Relaxed structures from a DFT study of SiH2(NHtBu)2 adsorbed on Ru(0001), with a quarter layer of O in hcp hollows (2×2)

They can include metastable forms and reference structures, such as a clean host or a free molecule. Learned potentials proposed many of the starting structures, and made any amorphous part.

A slab (C8H22N2O7Ru112Si), relaxed in r2SCAN+rVV10 with the first 56 atoms held:
152
Lattice="14.2712 0 0 -7.1356 12.3592 0 0 0 31" pbc="T T F"
Ru 4.077 0.589 5
Ru 11.213 0.589 5
Ru -0.51 1.471 5
Ru 6.626 1.471 5
Ru 2.039 2.354 5
Ru 9.174 2.354 5
Ru 4.587 3.237 5
Ru 11.723 3.237 5
Ru 0 4.12 5
Ru 7.136 4.12 5
Ru 2.548 5.003 5
Ru 9.684 5.003 5
Ru -2.039 5.885 5
Ru 5.097 5.885 5
Ru 0.51 6.768 5
Ru 7.645 6.768 5
Ru -4.077 7.651 5
Ru 3.058 7.651 5
Ru -1.529 8.534 5
Ru 5.607 8.534 5
Ru 1.019 9.416 5
Ru 8.155 9.416 5
Ru -3.568 10.299 5
Ru 3.568 10.299 5
Ru -1.019 11.182 5
Ru 6.116 11.182 5
Ru -5.606 12.065 5
Ru 1.529 12.065 5
Ru 5.606 0.294 7.126
Ru 12.742 0.294 7.126
Ru 1.019 1.177 7.126
Ru 8.155 1.177 7.126
Ru 3.568 2.06 7.126
Ru 10.703 2.06 7.126
Ru -1.019 2.943 7.126
Ru 6.116 2.943 7.126
Ru 1.529 3.825 7.126
Ru 8.665 3.825 7.126
Ru 4.077 4.708 7.126
Ru 11.213 4.708 7.126
Ru -0.51 5.591 7.126
Ru 6.626 5.591 7.126
Ru 2.039 6.474 7.126
Ru 9.174 6.474 7.126
Ru -2.549 7.357 7.126
Ru 4.587 7.357 7.126
Ru 0 8.239 7.126
Ru 7.136 8.239 7.126
Ru -4.587 9.122 7.126
Ru 2.548 9.122 7.126
Ru -2.039 10.005 7.126
Ru 5.097 10.005 7.126
Ru 0.51 10.888 7.126
Ru 7.645 10.888 7.126
Ru -4.077 11.771 7.126
Ru 3.058 11.771 7.126
Ru 4.084 0.581 9.231
Ru 9.173 2.344 9.223
Ru -0.005 4.12 9.218
Ru 5.1 5.884 9.216
Ru -4.075 7.65 9.217
Ru 1.018 9.418 9.218
Ru 6.119 11.179 9.217
Ru 11.234 0.611 9.273
Ru 6.625 1.442 9.286
Ru -0.538 1.478 9.279
Ru 2.043 2.386 9.26
Ru 11.731 3.207 9.273
Ru 4.568 3.256 9.272
Ru 7.151 4.134 9.285
Ru 2.556 4.982 9.267
Ru 9.653 5.004 9.274
Ru -2.028 5.904 9.27
Ru 7.652 6.734 9.276
Ru 0.484 6.777 9.267
Ru 3.081 7.67 9.269
Ru -1.519 8.496 9.255
Ru 5.583 8.539 9.274
Ru 8.17 9.435 9.272
Ru -3.588 10.306 9.274
Ru 3.586 10.269 9.267
Ru -1.017 11.207 9.282
Ru -5.603 12.038 9.275
Ru 1.5 12.073 9.26
Ru 8.129 1.097 11.343
Ru 1.016 1.181 11.265
Ru 3.503 2.203 11.314
Ru 6.113 2.932 11.3
Ru 11.214 4.706 11.268
Ru 2.032 6.482 11.264
Ru 7.136 8.233 11.269
Ru 0.525 10.941 11.335
Ru 3.067 11.765 11.26
Ru 12.715 0.376 11.373
Ru 10.805 2.035 11.374
Ru -1.081 2.878 11.373
Ru 1.608 3.826 11.364
Ru 8.641 3.903 11.367
Ru 4.018 4.664 11.361
Ru 6.72 5.571 11.375
Ru -0.537 5.665 11.359
Ru 9.107 6.394 11.369
Ru -2.475 7.308 11.391
Ru 4.566 7.435 11.369
Ru -0.025 8.156 11.384
Ru 2.672 9.1 11.358
Ru -4.625 9.184 11.36
Ru 5.049 9.937 11.37
Ru -2.041 10.016 11.374
Ru 7.733 10.863 11.368
Ru -4.169 11.698 11.376
Ru 5.713 0.261 11.519
O 3.939 0.723 12.436
H -1.564 8.728 12.427
O 9.179 2.345 12.505
O -0.009 4.122 12.509
O 5.106 5.885 12.512
O -4.118 7.616 12.515
O 1.097 9.413 12.502
O 6.122 11.182 12.505
H 5.548 2.547 13.433
Si -2.322 10.722 13.667
N -1.185 12.161 13.748
H 7.292 2.24 13.834
H -0.228 11.808 13.762
H -3.694 11.282 13.87
C 6.273 2.25 14.221
H -1.619 7.223 14.185
H 0.2 9.016 14.382
H 3.733 1.249 14.703
C 5.88 0.892 14.81
H 6.21 3.026 14.987
N -2.314 9.754 15.096
C -1.841 7.334 15.249
C 4.493 0.99 15.438
H -2.909 7.145 15.388
H -3.269 9.664 15.425
H 7.901 0.423 15.473
C -0.003 9.018 15.452
C -1.469 8.736 15.742
H -1.279 6.569 15.79
H 4.214 0.053 15.921
C 6.896 0.524 15.893
H 0.623 8.248 15.906
H 0.302 9.984 15.86
H 4.516 1.77 16.201
H -0.522 11.945 16.37
H 6.929 1.303 16.657
C -1.723 8.823 17.249
H -2.774 8.625 17.477
H -1.474 9.818 17.623
H -1.119 8.088 17.783

A slab (C8H22N2O7Ru112Si), relaxed in r2SCAN+rVV10 with the first 56 atoms held:
152
Lattice="14.2712 0 0 -7.1356 12.3592 0 0 0 31" pbc="T T F"
Ru 4.077 0.589 5
Ru 11.213 0.589 5
Ru -0.51 1.471 5
Ru 6.626 1.471 5
Ru 2.039 2.354 5
Ru 9.174 2.354 5
Ru 4.587 3.237 5
Ru 11.723 3.237 5
Ru 0 4.12 5
Ru 7.136 4.12 5
Ru 2.548 5.003 5
Ru 9.684 5.003 5
Ru -2.039 5.885 5
Ru 5.097 5.885 5
Ru 0.51 6.768 5
Ru 7.645 6.768 5
Ru -4.077 7.651 5
Ru 3.058 7.651 5
Ru -1.529 8.534 5
Ru 5.607 8.534 5
Ru 1.019 9.416 5
Ru 8.155 9.416 5
Ru -3.568 10.299 5
Ru 3.568 10.299 5
Ru -1.019 11.182 5
Ru 6.116 11.182 5
Ru -5.606 12.065 5
Ru 1.529 12.065 5
Ru 5.606 0.294 7.126
Ru 12.742 0.294 7.126
Ru 1.019 1.177 7.126
Ru 8.155 1.177 7.126
Ru 3.568 2.06 7.126
Ru 10.703 2.06 7.126
Ru -1.019 2.943 7.126
Ru 6.116 2.943 7.126
Ru 1.529 3.825 7.126
Ru 8.665 3.825 7.126
Ru 4.077 4.708 7.126
Ru 11.213 4.708 7.126
Ru -0.51 5.591 7.126
Ru 6.626 5.591 7.126
Ru 2.039 6.474 7.126
Ru 9.174 6.474 7.126
Ru -2.549 7.357 7.126
Ru 4.587 7.357 7.126
Ru 0 8.239 7.126
Ru 7.136 8.239 7.126
Ru -4.587 9.122 7.126
Ru 2.548 9.122 7.126
Ru -2.039 10.005 7.126
Ru 5.097 10.005 7.126
Ru 0.51 10.888 7.126
Ru 7.645 10.888 7.126
Ru -4.077 11.771 7.126
Ru 3.058 11.771 7.126
Ru 4.077 0.586 9.219
Ru 9.174 2.348 9.223
Ru 0.001 4.117 9.219
Ru 5.097 5.881 9.218
Ru -4.079 7.648 9.219
Ru 1.02 9.417 9.225
Ru 6.114 11.179 9.218
Ru 11.232 0.611 9.274
Ru 6.634 1.444 9.274
Ru -0.536 1.476 9.278
Ru 2.058 2.375 9.278
Ru 4.557 3.242 9.279
Ru 11.732 3.208 9.276
Ru 7.152 4.142 9.276
Ru 2.558 4.971 9.278
Ru 9.653 5.008 9.276
Ru -2.022 5.904 9.275
Ru 7.654 6.738 9.277
Ru 0.479 6.77 9.274
Ru 3.074 7.672 9.276
Ru -1.524 8.502 9.273
Ru 5.58 8.537 9.275
Ru 8.175 9.437 9.276
Ru -3.597 10.304 9.278
Ru 3.573 10.267 9.272
Ru -1.002 11.202 9.274
Ru -5.597 12.034 9.276
Ru 1.5 12.066 9.272
Ru 1.022 1.175 11.273
Ru 6.115 2.942 11.273
Ru 11.21 4.707 11.271
Ru 2.036 6.471 11.272
Ru 7.137 8.236 11.271
Ru -2.041 10.001 11.27
Ru 3.072 11.77 11.312
Ru 5.696 0.277 11.362
Ru 12.728 0.385 11.363
Ru 8.091 1.113 11.361
Ru 3.54 2.143 11.375
Ru 10.801 2.057 11.366
Ru -1.076 2.875 11.371
Ru 1.623 3.806 11.376
Ru 8.632 3.916 11.371
Ru 4.019 4.639 11.375
Ru 6.717 5.573 11.376
Ru -0.54 5.67 11.371
Ru 9.116 6.405 11.373
Ru -2.46 7.336 11.372
Ru 4.56 7.437 11.363
Ru -0.072 8.157 11.362
Ru 2.642 9.089 11.37
Ru -4.617 9.205 11.373
Ru 5.048 9.929 11.36
Ru 7.744 10.867 11.372
Ru 0.467 10.971 11.37
Ru -4.134 11.702 11.373
O 4.082 0.585 12.508
O 9.18 2.366 12.512
O 0.002 4.115 12.505
O 5.096 5.887 12.508
O -4.08 7.648 12.505
O 0.988 9.394 12.494
O 6.126 11.183 12.497
H 3.469 11.976 13.008
H 8.658 1 14.008
H 5.09 8.839 14.006
H 3.105 7.33 14.11
H 6.195 1.335 14.173
H -0.975 11.185 14.182
H 1.881 9.446 14.265
N 8.536 0.078 14.419
Si 2.851 11.538 14.406
N 2.661 9.895 14.729
C 4.979 9.075 15.07
C 6.608 1.327 15.187
C 3.01 7.543 15.181
H 5.363 10.084 15.234
C -0.573 11.189 15.2
H 3.987 12.046 15.215
H 7.218 2.224 15.32
H 0 10.272 15.347
C 7.436 0.066 15.415
H 1.961 7.433 15.466
C 3.514 8.951 15.489
H 5.597 8.377 15.638
H 3.595 6.798 15.722
H 5.774 1.37 15.89
H -1.41 11.188 15.901
C 8.003 0.065 16.838
H 8.629 0.945 17.003
C 3.379 9.235 16.987
H 1.471 11.53 17.012
H 3.719 10.248 17.218
H 2.338 9.139 17.301
H 7.196 0.072 17.575
H 3.982 8.534 17.568

A slab (C8H22N2O7Ru112Si), relaxed in r2SCAN+rVV10 with the first 56 atoms held:
152
Lattice="14.2712 0 0 -7.1356 12.3592 0 0 0 31" pbc="T T F"
Ru 4.077 0.589 5
Ru 11.213 0.589 5
Ru -0.51 1.471 5
Ru 6.626 1.471 5
Ru 2.039 2.354 5
Ru 9.174 2.354 5
Ru 4.587 3.237 5
Ru 11.723 3.237 5
Ru 0 4.12 5
Ru 7.136 4.12 5
Ru 2.548 5.003 5
Ru 9.684 5.003 5
Ru -2.039 5.885 5
Ru 5.097 5.885 5
Ru 0.51 6.768 5
Ru 7.645 6.768 5
Ru -4.077 7.651 5
Ru 3.058 7.651 5
Ru -1.529 8.534 5
Ru 5.607 8.534 5
Ru 1.019 9.416 5
Ru 8.155 9.416 5
Ru -3.568 10.299 5
Ru 3.568 10.299 5
Ru -1.019 11.182 5
Ru 6.116 11.182 5
Ru -5.606 12.065 5
Ru 1.529 12.065 5
Ru 5.606 0.294 7.126
Ru 12.742 0.294 7.126
Ru 1.019 1.177 7.126
Ru 8.155 1.177 7.126
Ru 3.568 2.06 7.126
Ru 10.703 2.06 7.126
Ru -1.019 2.943 7.126
Ru 6.116 2.943 7.126
Ru 1.529 3.825 7.126
Ru 8.665 3.825 7.126
Ru 4.077 4.708 7.126
Ru 11.213 4.708 7.126
Ru -0.51 5.591 7.126
Ru 6.626 5.591 7.126
Ru 2.039 6.474 7.126
Ru 9.174 6.474 7.126
Ru -2.549 7.357 7.126
Ru 4.587 7.357 7.126
Ru 0 8.239 7.126
Ru 7.136 8.239 7.126
Ru -4.587 9.122 7.126
Ru 2.548 9.122 7.126
Ru -2.039 10.005 7.126
Ru 5.097 10.005 7.126
Ru 0.51 10.888 7.126
Ru 7.645 10.888 7.126
Ru -4.077 11.771 7.126
Ru 3.058 11.771 7.126
Ru 4.074 0.582 9.218
Ru 9.173 2.345 9.218
Ru -0.001 4.12 9.217
Ru 5.093 5.884 9.216
Ru -4.077 7.658 9.232
Ru 1.016 9.414 9.218
Ru 6.123 11.182 9.223
Ru 11.231 0.608 9.273
Ru 6.63 1.443 9.266
Ru -0.542 1.478 9.274
Ru 2.052 2.382 9.266
Ru 4.558 3.247 9.271
Ru 11.73 3.207 9.278
Ru 7.146 4.133 9.267
Ru 2.554 4.977 9.273
Ru 9.652 4.989 9.261
Ru -2.021 5.899 9.276
Ru 7.638 6.74 9.271
Ru 0.483 6.771 9.272
Ru 3.081 7.671 9.276
Ru -1.527 8.509 9.273
Ru 5.583 8.538 9.285
Ru 8.177 9.427 9.285
Ru -3.595 10.288 9.282
Ru 3.58 10.269 9.274
Ru -0.996 11.207 9.254
Ru -5.601 12.034 9.26
Ru 1.505 12.064 9.27
Ru 1.016 1.187 11.259
Ru 6.108 2.93 11.265
Ru 11.207 4.701 11.265
Ru 9.08 6.344 11.314
Ru 2.039 6.475 11.269
Ru 7.143 8.24 11.298
Ru 7.73 10.903 11.345
Ru -4.133 11.754 11.337
Ru 3.055 11.771 11.268
Ru 5.694 0.313 11.386
Ru 12.712 0.386 11.372
Ru 8.103 1.113 11.36
Ru 10.795 2.036 11.374
Ru 3.526 2.171 11.357
Ru -1.079 2.875 11.373
Ru 1.616 3.816 11.371
Ru 8.626 3.888 11.361
Ru 4.019 4.649 11.369
Ru 6.697 5.558 11.361
Ru -0.53 5.673 11.366
Ru -2.435 7.311 11.383
Ru 4.559 7.442 11.375
Ru -0.034 8.175 11.359
Ru 2.655 9.101 11.37
Ru 5.04 9.944 11.368
Ru -2.049 9.996 11.371
Ru 0.516 10.968 11.39
Ru -4.612 9.226 11.519
O -4.13 7.459 12.436
H -1.173 11.052 12.424
O 4.039 0.653 12.503
O 9.175 2.34 12.509
O -0.004 4.12 12.505
O 5.091 5.889 12.513
O 1.07 9.393 12.516
O 6.12 11.186 12.506
H 7.771 7.953 13.451
Si -2.502 9.384 13.659
H -2.309 7.911 13.849
H 7.177 9.619 13.848
N -4.314 9.661 13.75
H -4.478 10.669 13.764
C 7.675 8.731 14.237
H 0.214 11.707 14.179
H 4.898 0.053 14.361
H 9.804 7.022 14.711
C -5.22 9.064 14.819
H 7.034 8.295 15.008
N -1.653 9.858 15.084
C 0.222 11.461 15.244
C 9.658 7.813 15.445
H -1.101 9.073 15.409
H 0.911 10.625 15.387
C -2.149 12.234 15.432
H -5.809 11.054 15.48
C -1.185 11.096 15.73
H -3.144 12.024 15.83
H 0.608 12.328 15.785
H 5.344 0.799 15.889
H -3.657 8.036 15.921
C -5.399 10.132 15.9
H 8.975 7.447 16.215
H -4.441 10.351 16.373
H 8.183 9.777 16.668
C -1.144 10.836 17.238
H -0.455 10.019 17.471
H -2.135 10.564 17.608
H -0.803 11.725 17.772

A slab (C8H22N2O7Ru112Si), relaxed in r2SCAN+rVV10 with the first 56 atoms held:
152
Lattice="14.2712 0 0 -7.1356 12.3592 0 0 0 31" pbc="T T F"
Ru 4.077 0.589 5
Ru 11.213 0.589 5
Ru -0.51 1.471 5
Ru 6.626 1.471 5
Ru 2.039 2.354 5
Ru 9.174 2.354 5
Ru 4.587 3.237 5
Ru 11.723 3.237 5
Ru 0 4.12 5
Ru 7.136 4.12 5
Ru 2.548 5.003 5
Ru 9.684 5.003 5
Ru -2.039 5.885 5
Ru 5.097 5.885 5
Ru 0.51 6.768 5
Ru 7.645 6.768 5
Ru -4.077 7.651 5
Ru 3.058 7.651 5
Ru -1.529 8.534 5
Ru 5.607 8.534 5
Ru 1.019 9.416 5
Ru 8.155 9.416 5
Ru -3.568 10.299 5
Ru 3.568 10.299 5
Ru -1.019 11.182 5
Ru 6.116 11.182 5
Ru -5.606 12.065 5
Ru 1.529 12.065 5
Ru 5.606 0.294 7.126
Ru 12.742 0.294 7.126
Ru 1.019 1.177 7.126
Ru 8.155 1.177 7.126
Ru 3.568 2.06 7.126
Ru 10.703 2.06 7.126
Ru -1.019 2.943 7.126
Ru 6.116 2.943 7.126
Ru 1.529 3.825 7.126
Ru 8.665 3.825 7.126
Ru 4.077 4.708 7.126
Ru 11.213 4.708 7.126
Ru -0.51 5.591 7.126
Ru 6.626 5.591 7.126
Ru 2.039 6.474 7.126
Ru 9.174 6.474 7.126
Ru -2.549 7.357 7.126
Ru 4.587 7.357 7.126
Ru 0 8.239 7.126
Ru 7.136 8.239 7.126
Ru -4.587 9.122 7.126
Ru 2.548 9.122 7.126
Ru -2.039 10.005 7.126
Ru 5.097 10.005 7.126
Ru 0.51 10.888 7.126
Ru 7.645 10.888 7.126
Ru -4.077 11.771 7.126
Ru 3.058 11.771 7.126
Ru 4.089 0.586 9.227
Ru 9.166 2.341 9.242
Ru 0.006 4.115 9.215
Ru 5.097 5.886 9.217
Ru -4.078 7.651 9.214
Ru 1.021 9.411 9.21
Ru 6.115 11.178 9.216
Ru 11.234 0.601 9.266
Ru 6.645 1.44 9.282
Ru -0.53 1.472 9.274
Ru 2.061 2.376 9.27
Ru 4.564 3.246 9.278
Ru 11.743 3.21 9.259
Ru 7.145 4.144 9.269
Ru 2.562 4.973 9.278
Ru 9.655 5.019 9.258
Ru -2.022 5.898 9.267
Ru 7.653 6.745 9.27
Ru 0.479 6.761 9.263
Ru 3.083 7.668 9.265
Ru -1.526 8.501 9.254
Ru 5.579 8.541 9.277
Ru 8.174 9.436 9.273
Ru -3.601 10.302 9.266
Ru 3.567 10.275 9.274
Ru -0.995 11.197 9.257
Ru -5.596 12.034 9.27
Ru 1.495 12.062 9.291
Ru 1.03 1.174 11.266
Ru 10.851 2.068 11.333
Ru 6.117 2.94 11.29
Ru 8.641 3.971 11.33
Ru 11.21 4.706 11.254
Ru 2.036 6.473 11.261
Ru -0.073 8.126 11.344
Ru 7.134 8.243 11.269
Ru -2.049 9.976 11.275
Ru 5.652 0.286 11.357
Ru 12.737 0.372 11.363
Ru 3.533 2.152 11.36
Ru -1.057 2.875 11.364
Ru 1.625 3.806 11.373
Ru 4.021 4.645 11.372
Ru 6.713 5.587 11.364
Ru -0.541 5.656 11.362
Ru 9.119 6.428 11.364
Ru -2.459 7.337 11.364
Ru 4.567 7.438 11.37
Ru 2.646 9.07 11.357
Ru -4.613 9.211 11.368
Ru 5.04 9.937 11.367
Ru 7.74 10.865 11.371
Ru -4.141 11.696 11.364
Ru 3.076 11.789 11.375
Ru 8.079 1.164 11.531
Ru 0.495 10.877 11.513
H -0.98 11.01 12.448
O 4.027 0.612 12.509
O 9.34 2.565 12.471
O 0.008 4.114 12.506
O 5.094 5.888 12.511
O -4.075 7.657 12.504
O 6.137 11.171 12.51
O 1.05 9.163 12.55
H 3.307 12.162 13.016
H 5.803 2.309 13.444
Si 1.694 11.655 13.394
N 8.122 0.865 13.814
H 8.838 1.587 13.901
H -1.67 12.252 14.13
H 7.084 3.299 14.223
H 4.433 9.629 14.22
C 6.368 2.489 14.379
H 1.536 9.72 14.576
N 1.947 10.634 14.739
C 7.063 1.203 14.824
H 4.407 12.022 14.796
C 6.064 0.072 15.02
H 5.631 2.812 15.117
H 3.479 8.45 15.13
C 4.02 9.398 15.206
H -0.562 11.51 15.306
C 3.092 10.521 15.673
C 3.879 11.829 15.732
H 5.375 0.347 15.821
H 4.852 9.262 15.901
H 10.368 0.319 15.958
H 8.539 2.249 16.044
C 7.78 1.468 16.152
H 8.257 0.556 16.51
H 4.631 11.764 16.52
H 7.06 1.797 16.902
H 1.941 9.266 17.014
C 2.533 10.183 17.057
H 1.889 10.984 17.422
H 3.343 10.033 17.774

A slab (C8H22N2O7Ru112Si), relaxed in r2SCAN+rVV10 with the first 56 atoms held:
152
Lattice="14.2712 0 0 -7.1356 12.3592 0 0 0 31" pbc="T T F"
Ru 4.077 0.589 5
Ru 11.213 0.589 5
Ru -0.51 1.471 5
Ru 6.626 1.471 5
Ru 2.039 2.354 5
Ru 9.174 2.354 5
Ru 4.587 3.237 5
Ru 11.723 3.237 5
Ru 0 4.12 5
Ru 7.136 4.12 5
Ru 2.548 5.003 5
Ru 9.684 5.003 5
Ru -2.039 5.885 5
Ru 5.097 5.885 5
Ru 0.51 6.768 5
Ru 7.645 6.768 5
Ru -4.077 7.651 5
Ru 3.058 7.651 5
Ru -1.529 8.534 5
Ru 5.607 8.534 5
Ru 1.019 9.416 5
Ru 8.155 9.416 5
Ru -3.568 10.299 5
Ru 3.568 10.299 5
Ru -1.019 11.182 5
Ru 6.116 11.182 5
Ru -5.606 12.065 5
Ru 1.529 12.065 5
Ru 5.606 0.294 7.126
Ru 12.742 0.294 7.126
Ru 1.019 1.177 7.126
Ru 8.155 1.177 7.126
Ru 3.568 2.06 7.126
Ru 10.703 2.06 7.126
Ru -1.019 2.943 7.126
Ru 6.116 2.943 7.126
Ru 1.529 3.825 7.126
Ru 8.665 3.825 7.126
Ru 4.077 4.708 7.126
Ru 11.213 4.708 7.126
Ru -0.51 5.591 7.126
Ru 6.626 5.591 7.126
Ru 2.039 6.474 7.126
Ru 9.174 6.474 7.126
Ru -2.549 7.357 7.126
Ru 4.587 7.357 7.126
Ru 0 8.239 7.126
Ru 7.136 8.239 7.126
Ru -4.587 9.122 7.126
Ru 2.548 9.122 7.126
Ru -2.039 10.005 7.126
Ru 5.097 10.005 7.126
Ru 0.51 10.888 7.126
Ru 7.645 10.888 7.126
Ru -4.077 11.771 7.126
Ru 3.058 11.771 7.126
Ru 4.08 0.584 9.224
Ru 9.173 2.351 9.219
Ru 0 4.115 9.219
Ru 5.097 5.882 9.219
Ru -4.076 7.65 9.217
Ru 1.017 9.417 9.225
Ru 6.116 11.18 9.219
Ru 11.231 0.609 9.279
Ru 6.634 1.442 9.272
Ru -0.54 1.476 9.279
Ru 2.055 2.377 9.275
Ru 4.558 3.245 9.275
Ru 11.732 3.205 9.277
Ru 7.154 4.14 9.276
Ru 2.557 4.973 9.275
Ru 9.654 5.006 9.277
Ru -2.023 5.902 9.275
Ru 7.653 6.738 9.276
Ru 0.483 6.771 9.273
Ru 3.08 7.671 9.273
Ru -1.519 8.5 9.267
Ru 5.58 8.538 9.277
Ru 8.171 9.436 9.277
Ru -3.599 10.308 9.274
Ru 3.58 10.27 9.275
Ru -1.004 11.204 9.273
Ru -5.598 12.036 9.278
Ru 1.503 12.067 9.277
Ru 1.017 1.177 11.272
Ru 6.115 2.944 11.27
Ru 11.21 4.703 11.272
Ru 2.039 6.471 11.269
Ru 7.135 8.235 11.272
Ru -2.036 9.992 11.318
Ru 3.059 11.767 11.274
Ru 5.695 0.29 11.368
Ru 12.712 0.378 11.374
Ru 8.1 1.113 11.356
Ru 10.796 2.039 11.377
Ru 3.533 2.157 11.366
Ru -1.08 2.874 11.374
Ru 1.619 3.809 11.373
Ru 8.635 3.908 11.373
Ru 4.021 4.643 11.371
Ru 6.719 5.572 11.374
Ru -0.538 5.67 11.367
Ru 9.112 6.402 11.369
Ru -2.462 7.32 11.361
Ru 4.561 7.438 11.371
Ru -0.044 8.15 11.356
Ru 2.658 9.099 11.367
Ru -4.625 9.204 11.365
Ru 5.043 9.938 11.372
Ru 7.738 10.869 11.373
Ru 0.485 10.981 11.379
Ru -4.145 11.709 11.368
O 4.064 0.612 12.492
O 9.172 2.351 12.508
O -0.003 4.119 12.507
O 5.1 5.884 12.507
O -4.088 7.647 12.499
O 1.049 9.387 12.5
O 6.12 11.181 12.506
H -1.802 9.42 12.928
H 6.613 1.415 13.999
H -2.282 6.638 14.118
H 0.303 10.483 14.091
H 8.822 0.257 14.154
Si -2.003 10.308 14.245
H -0.154 7.953 14.323
H -3.135 11.246 14.297
N -0.475 11.078 14.358
H 5.255 0.939 15.024
C 6.338 1.069 15.001
C -2.404 6.637 15.204
C 1.439 12.319 15.177
C -0.067 12.127 15.328
H -3.476 6.627 15.42
C -0.262 7.892 15.41
N -2.408 9.095 15.371
H 1.974 11.393 15.409
H -1.962 5.718 15.595
H -3.399 9.061 15.579
H 6.608 1.846 15.719
H 0.225 6.97 15.731
C -1.73 7.865 15.822
H 8.932 0.74 15.851
H 0.266 8.734 15.861
C -0.394 11.704 16.765
H -1.467 11.542 16.892
H 0.12 10.776 17.022
C -1.84 7.801 17.347
H 7.056 0.119 17.468
H -1.358 6.899 17.73
H -2.888 7.782 17.656
H -1.365 8.673 17.8

A slab (C8H22N2O7Ru112Si), relaxed in r2SCAN+rVV10 with the first 56 atoms held:
152
Lattice="14.2712 0 0 -7.1356 12.3592 0 0 0 31" pbc="T T F"
Ru 4.077 0.589 5
Ru 11.213 0.589 5
Ru -0.51 1.471 5
Ru 6.626 1.471 5
Ru 2.039 2.354 5
Ru 9.174 2.354 5
Ru 4.587 3.237 5
Ru 11.723 3.237 5
Ru 0 4.12 5
Ru 7.136 4.12 5
Ru 2.548 5.003 5
Ru 9.684 5.003 5
Ru -2.039 5.885 5
Ru 5.097 5.885 5
Ru 0.51 6.768 5
Ru 7.645 6.768 5
Ru -4.077 7.651 5
Ru 3.058 7.651 5
Ru -1.529 8.534 5
Ru 5.607 8.534 5
Ru 1.019 9.416 5
Ru 8.155 9.416 5
Ru -3.568 10.299 5
Ru 3.568 10.299 5
Ru -1.019 11.182 5
Ru 6.116 11.182 5
Ru -5.606 12.065 5
Ru 1.529 12.065 5
Ru 5.606 0.294 7.126
Ru 12.742 0.294 7.126
Ru 1.019 1.177 7.126
Ru 8.155 1.177 7.126
Ru 3.568 2.06 7.126
Ru 10.703 2.06 7.126
Ru -1.019 2.943 7.126
Ru 6.116 2.943 7.126
Ru 1.529 3.825 7.126
Ru 8.665 3.825 7.126
Ru 4.077 4.708 7.126
Ru 11.213 4.708 7.126
Ru -0.51 5.591 7.126
Ru 6.626 5.591 7.126
Ru 2.039 6.474 7.126
Ru 9.174 6.474 7.126
Ru -2.549 7.357 7.126
Ru 4.587 7.357 7.126
Ru 0 8.239 7.126
Ru 7.136 8.239 7.126
Ru -4.587 9.122 7.126
Ru 2.548 9.122 7.126
Ru -2.039 10.005 7.126
Ru 5.097 10.005 7.126
Ru 0.51 10.888 7.126
Ru 7.645 10.888 7.126
Ru -4.077 11.771 7.126
Ru 3.058 11.771 7.126
Ru 4.08 0.59 9.219
Ru 9.172 2.348 9.215
Ru -0.004 4.117 9.215
Ru 5.099 5.887 9.222
Ru -4.076 7.649 9.212
Ru 3.078 7.648 9.243
Ru 3.583 10.277 9.237
Ru 6.106 11.177 9.223
Ru 11.223 0.6 9.26
Ru -0.538 1.473 9.277
Ru 6.63 1.45 9.27
Ru 2.05 2.375 9.277
Ru 4.552 3.243 9.276
Ru 11.726 3.206 9.28
Ru 7.154 4.145 9.27
Ru 2.546 4.981 9.28
Ru 9.657 5.013 9.274
Ru -2.023 5.898 9.281
Ru 7.655 6.739 9.271
Ru 0.486 6.761 9.258
Ru -1.529 8.506 9.257
Ru 5.581 8.541 9.281
Ru 1.023 9.428 9.258
Ru 8.181 9.437 9.273
Ru -3.582 10.301 9.284
Ru -1.015 11.206 9.262
Ru -5.589 12.038 9.276
Ru 1.509 12.074 9.263
Ru 1.019 1.176 11.271
Ru 8.093 1.163 11.341
Ru 6.109 2.954 11.267
Ru 11.208 4.703 11.274
Ru 2.025 6.497 11.269
Ru -0.021 8.187 11.281
Ru 7.157 8.236 11.292
Ru 2.569 9.085 11.307
Ru -2.005 9.993 11.286
Ru 5.682 0.311 11.351
Ru 12.723 0.383 11.365
Ru 10.794 2.048 11.374
Ru 3.531 2.151 11.372
Ru -1.08 2.877 11.367
Ru 1.614 3.81 11.378
Ru 8.634 3.924 11.366
Ru 4.013 4.635 11.368
Ru 6.721 5.572 11.37
Ru -0.544 5.673 11.37
Ru 9.12 6.412 11.369
Ru -2.466 7.324 11.356
Ru 4.565 7.4 11.378
Ru -4.615 9.205 11.373
Ru 5.067 9.969 11.389
Ru 7.755 10.87 11.365
Ru 0.476 10.95 11.37
Ru -4.129 11.708 11.37
Ru 3.019 11.761 11.375
H 5.664 8.526 12.413
O 4.074 0.594 12.51
O 9.164 2.391 12.51
O -0.008 4.115 12.505
O 5.091 5.829 12.509
O -4.066 7.653 12.508
O 6.165 11.231 12.503
H 3.052 12.301 12.919
O 2.48 9.056 13.324
H -1.944 10.252 13.295
H -0.8 8.822 13.54
Si 2.457 10.669 13.533
N 0.71 11.136 13.626
H 0.667 12.153 13.677
C -1.297 9.678 14.009
H 12.114 0.686 14.154
H 5.588 0.024 14.398
H 9.665 1.166 14.631
C -0.294 10.626 14.65
H -1.999 9.282 14.745
N 3.359 10.92 14.962
H 5.88 11.895 15.14
C 12.246 0.31 15.172
H 3.894 10.096 15.209
C -1.039 11.84 15.199
H 0.957 9.008 15.39
H 6.781 0.163 15.706
C 9.851 0.827 15.654
C 3.794 12.107 15.716
H 12.602 1.135 15.793
C 0.404 9.865 15.779
H -1.794 11.522 15.919
H 8.916 0.463 16.085
H 10.167 1.701 16.225
H 1.103 10.509 16.309
H -0.347 9.505 16.485
H 4.761 10.898 17.236
C 3.994 11.675 17.17
H 3.068 11.277 17.588
H 11.455 0.159 17.782
